Relaxed structures: I4/mcm Ni2B(101) on I-42d AgGaS2(110)

5 cells of Ni2B(101) on 2 of AgGaS2(110), with [10-1] along [1-11]; the film is strained by +3.9% and +1.2% in the plane and −2.1% along its normal. The learned potential PET-MAD placed the film on the substrate, for up to three pairs of terminations. DFT then relaxed up to 6 Å on each side of the interface, with the rest of the substrate held and the rest of the film rigid, and the same atoms of each slab alone.

The interface (22 Ag, 35 B, 22 Ga, 70 Ni and 44 S atoms), relaxed in r2SCAN+rVV10:
193
Lattice="6.56 0 0 -3.0938 12.75 0 0 0 46.08" pbc="T T F"
S 2.85 5.71 6.959
S 1.303 12.085 6.959
S 0.042 2.32 7.613
S -1.504 8.695 7.613
Ag 2.267 3.533 7.932
Ag 0.72 9.908 7.932
Ga 6.098 0.163 7.987
Ga 4.551 6.538 7.987
Ag 1.957 6.259 9.264
Ag 0.41 12.634 9.264
S -0.564 5.521 9.377
S -2.111 11.896 9.377
Ga 5.769 3.246 9.502
Ga 4.222 9.621 9.502
S 3.637 2.438 9.723
S 2.09 8.813 9.723
S 0.32 2.533 11.387
S -1.227 8.908 11.387
Ga 2.497 3.181 11.547
Ga 0.95 9.556 11.547
Ag 6.537 0.018 11.563
Ag 4.991 6.393 11.563
S 2.626 5.462 11.659
S 1.079 11.837 11.659
S 3.425 2.27 13.415
S 1.878 8.645 13.415
Ga 3.28 0 13.568
Ag -0.773 3.188 13.568
Ga 1.733 6.375 13.568
Ag -2.32 9.562 13.568
S -0.439 5.699 13.722
S -1.986 12.074 13.722
S 2.841 5.699 15.442
S 1.294 12.074 15.442
Ga 0 0 15.596
Ag 2.507 3.188 15.596
Ga -1.547 6.375 15.596
Ag 0.96 9.562 15.596
S 0.145 2.27 15.749
S -1.402 8.645 15.749
S -0.629 5.457 17.47
S -2.175 11.832 17.47
Ag 3.28 0 17.623
Ga -0.773 3.188 17.623
Ag 1.733 6.375 17.623
Ga -2.32 9.562 17.623
S 3.615 2.511 17.777
S 2.068 8.886 17.777
S 0.335 2.511 19.497
S -1.212 8.886 19.497
Ag 0 0 19.651
Ga 2.507 3.188 19.651
Ag -1.547 6.375 19.651
Ga 0.96 9.562 19.651
S 2.651 5.457 19.805
S 1.105 11.832 19.805
S 3.425 2.27 21.525
S 1.878 8.645 21.525
Ga 3.28 0 21.678
Ag -0.773 3.188 21.678
Ga 1.733 6.375 21.678
Ag -2.32 9.562 21.678
S -0.439 5.699 21.832
S -1.986 12.074 21.832
S 2.879 5.662 23.536
Ag 0.763 9.651 23.532
S 1.246 12.112 23.575
Ga 6.519 0.032 23.665
Ag 2.491 3.159 23.719
Ga -1.512 6.335 23.742
S 0.125 2.276 23.874
S -1.485 8.605 23.902
S -2.234 11.796 25.487
S -0.478 5.407 25.558
S 1.866 8.829 25.688
Ga 4.011 9.528 25.688
Ag 3.242 0.087 25.761
Ga 5.766 3.143 25.791
S 3.56 2.579 25.936
Ag 1.929 6.26 25.853
S 0.161 2.313 27.698
Ga 0.936 9.071 27.747
S -1.423 9.37 27.669
Ag 3.334 12.454 27.665
S 3.522 5.647 27.753
Ag -0.025 6.309 27.963
Ga 3.27 3.4 28.094
S 0.659 12.077 28.116
Ni 2.081 0.259 29.333
Ni 5.318 2.871 29.325
Ni 1.993 5.48 29.337
Ni 1.83 10.617 29.298
Ni -1.318 8.048 29.411
Ni 1.378 2.963 29.544
B 0.07 4.595 29.744
Ni 4.667 5.505 29.734
Ni -1.8 10.579 29.654
Ni 4.698 0.381 29.791
B 3.38 1.998 29.767
B 3.326 7.157 29.803
Ni 1.432 8.04 29.821
B 3.573 12.258 29.826
B 0.135 9.654 29.95
Ni 0.147 1.214 30.89
Ni 3.351 3.729 30.864
Ni 0.11 6.28 30.875
Ni 3.432 8.875 30.892
Ni 0.182 11.405 30.958
B 4.709 2.028 31.14
B 1.415 4.553 31.098
B 4.722 7.111 31.153
B 1.534 9.663 31.198
B -1.711 12.225 31.153
Ni -0.532 3.702 31.433
Ni 2.843 11.329 31.406
Ni 2.71 1.16 31.458
Ni 2.766 6.235 31.47
Ni -0.5 8.757 31.532
Ni 4.732 0.338 32.448
Ni 1.467 2.894 32.444
Ni 4.784 5.429 32.447
Ni 1.546 7.971 32.472
Ni -1.72 10.541 32.456
B -0.478 2.013 32.732
B 2.835 4.549 32.731
B 2.899 9.656 32.74
B -0.405 7.078 32.751
B -0.352 12.219 32.757
Ni 0.812 0.322 33.009
Ni 4.134 2.871 32.981
Ni 0.889 5.413 32.985
Ni 4.196 7.97 32.998
Ni 0.972 10.523 33.015
Ni 2.831 1.157 34.017
Ni -0.412 3.707 34.017
Ni 2.906 6.257 34.017
Ni -0.337 8.807 34.017
Ni 2.98 11.357 34.017
B 0.892 2.02 34.287
B 4.21 4.57 34.287
B 0.967 7.12 34.287
B -2.276 9.67 34.287
B 1.041 12.22 34.287
Ni 5.491 1.151 34.553
Ni 2.249 3.701 34.553
Ni -0.994 6.25 34.553
Ni 2.323 8.8 34.553
Ni -0.92 11.351 34.553
Ni 0.941 0.343 35.594
Ni 4.258 2.893 35.594
Ni 1.015 5.443 35.594
Ni 4.332 7.993 35.594
Ni 1.09 10.543 35.594
B 2.299 2.012 35.858
B -0.944 4.562 35.858
B 2.374 7.112 35.858
B -0.869 9.662 35.858
B 2.448 12.212 35.858
Ni 3.602 0.328 36.103
Ni 0.36 2.878 36.103
Ni 3.677 5.428 36.103
Ni 0.434 7.978 36.103
Ni 3.751 10.528 36.103
Ni 5.611 1.185 37.091
Ni 2.369 3.735 37.091
Ni -0.874 6.285 37.091
Ni 2.443 8.835 37.091
Ni -0.8 11.385 37.091
B 3.673 2.026 37.426
B 0.43 4.576 37.426
B 3.748 7.126 37.426
B 0.505 9.676 37.426
B -2.738 12.226 37.426
Ni 1.72 1.193 37.718
Ni 5.037 3.743 37.718
Ni 1.794 6.293 37.718
Ni -1.448 8.843 37.718
Ni 1.869 11.393 37.718
Ni 3.738 0.435 38.734
Ni 0.495 2.986 38.734
Ni 3.812 5.536 38.734
Ni 0.569 8.085 38.734
Ni 3.887 10.636 38.734
B 5.072 2.018 38.872
B 1.83 4.568 38.872
B -1.413 7.118 38.872
B 1.904 9.668 38.872
B -1.339 12.218 38.872
Ni 6.421 0.371 39.13
Ni 3.178 2.921 39.13
Ni -0.065 5.471 39.13
Ni 3.253 8.021 39.13
Ni 0.01 10.571 39.13

The strained slab of I4/mcm Ni2B(101) alone (35 B and 70 Ni atoms), relaxed in r2SCAN+rVV10:
105
Lattice="6.56 0 0 -3.0938 12.75 0 0 0 23.04" pbc="T T F"
Ni 1.903 0.311 6.666
Ni 5.22 2.861 6.666
Ni 1.976 5.411 6.666
Ni -1.266 7.961 6.666
Ni 2.052 10.511 6.666
B 3.3 1.989 6.945
B 0.058 4.539 6.944
B 3.375 7.089 6.944
B 0.132 9.639 6.945
B 3.45 12.189 6.945
Ni 4.59 0.383 7.095
Ni 1.347 2.933 7.095
Ni 4.664 5.483 7.095
Ni 1.422 8.033 7.095
Ni -1.821 10.582 7.095
Ni 0.054 1.165 8.098
Ni 3.371 3.715 8.098
Ni 0.128 6.265 8.098
Ni 3.445 8.815 8.098
Ni 0.203 11.365 8.098
B 4.675 2.001 8.378
B 1.432 4.551 8.378
B 4.749 7.101 8.378
B 1.506 9.651 8.378
B -1.736 12.201 8.378
Ni 2.702 1.152 8.687
Ni -0.541 3.702 8.687
Ni 2.776 6.252 8.687
Ni -0.467 8.802 8.687
Ni 2.851 11.352 8.687
Ni 4.706 0.329 9.699
Ni 1.463 2.879 9.699
Ni 4.78 5.429 9.699
Ni 1.537 7.979 9.699
Ni -1.705 10.529 9.699
B 6.067 2.002 9.961
B 2.824 4.552 9.962
B -0.418 7.102 9.962
B 2.899 9.652 9.962
B -0.344 12.202 9.962
Ni 0.815 0.326 10.217
Ni 4.132 2.876 10.217
Ni 0.889 5.426 10.217
Ni 4.206 7.976 10.217
Ni 0.964 10.526 10.217
Ni 2.836 1.158 11.249
Ni -0.406 3.708 11.249
Ni 2.911 6.258 11.249
Ni -0.332 8.808 11.249
Ni 2.985 11.358 11.249
B 0.897 2.021 11.519
B 4.215 4.571 11.519
B 0.972 7.121 11.519
B -2.271 9.671 11.519
B 1.046 12.221 11.519
Ni 5.497 1.151 11.785
Ni 2.254 3.701 11.785
Ni -0.989 6.251 11.785
Ni 2.328 8.801 11.785
Ni -0.915 11.351 11.785
Ni 0.946 0.344 12.826
Ni 4.263 2.894 12.826
Ni 1.02 5.444 12.826
Ni 4.338 7.994 12.826
Ni 1.095 10.544 12.826
B 2.304 2.013 13.09
B -0.938 4.563 13.09
B 2.379 7.113 13.09
B -0.864 9.663 13.09
B 2.453 12.213 13.09
Ni 3.608 0.329 13.335
Ni 0.365 2.879 13.335
Ni 3.682 5.429 13.335
Ni 0.439 7.979 13.335
Ni 3.756 10.529 13.335
Ni 5.617 1.186 14.323
Ni 2.374 3.736 14.323
Ni -0.869 6.286 14.323
Ni 2.448 8.836 14.323
Ni -0.794 11.386 14.323
B 3.678 2.027 14.658
B 0.435 4.577 14.658
B 3.753 7.127 14.658
B 0.51 9.677 14.658
B -2.733 12.227 14.658
Ni 1.725 1.194 14.95
Ni 5.042 3.744 14.95
Ni 1.799 6.294 14.95
Ni -1.443 8.844 14.95
Ni 1.874 11.394 14.95
Ni 3.743 0.436 15.966
Ni 0.5 2.986 15.966
Ni 3.817 5.536 15.966
Ni 0.575 8.086 15.966
Ni 3.892 10.636 15.966
B 5.077 2.019 16.104
B 1.835 4.569 16.104
B -1.408 7.119 16.104
B 1.909 9.669 16.104
B -1.334 12.219 16.104
Ni 6.426 0.372 16.362
Ni 3.183 2.922 16.362
Ni -0.059 5.472 16.362
Ni 3.258 8.022 16.362
Ni 0.015 10.572 16.362
